Relaxed crystal structures

GaSe (P63/mmc), relaxed in HSE06+D3:
{"group": "P6_3/mmc", "cell": {"a": 3.733, "c": 15.699}, "sites": [["Ga", "4f", "1/3", "2/3", 0.1726], ["Se", "4f", "1/3", "2/3", 0.5991]]}
